Relaxed crystal structures

SnS2 (P63/mmc), relaxed in r2SCAN+rVV10:
{"group": "P6_3/mmc", "cell": {"a": 3.652, "c": 13.406}, "sites": [["Sn", "2a", 0, 0, 0], ["S", "4f", "1/3", "2/3", 0.1095]]}

PbSn2S6 (P-31m), relaxed in r2SCAN+rVV10:
{"group": "P-31m", "cell": {"a": 6.428, "c": 5.924}, "sites": [["Pb", "1a", 0, 0, 0], ["Sn", "2c", "1/3", "2/3", 0], ["S", "6k", 0.3448, 0, 0.2508]]}
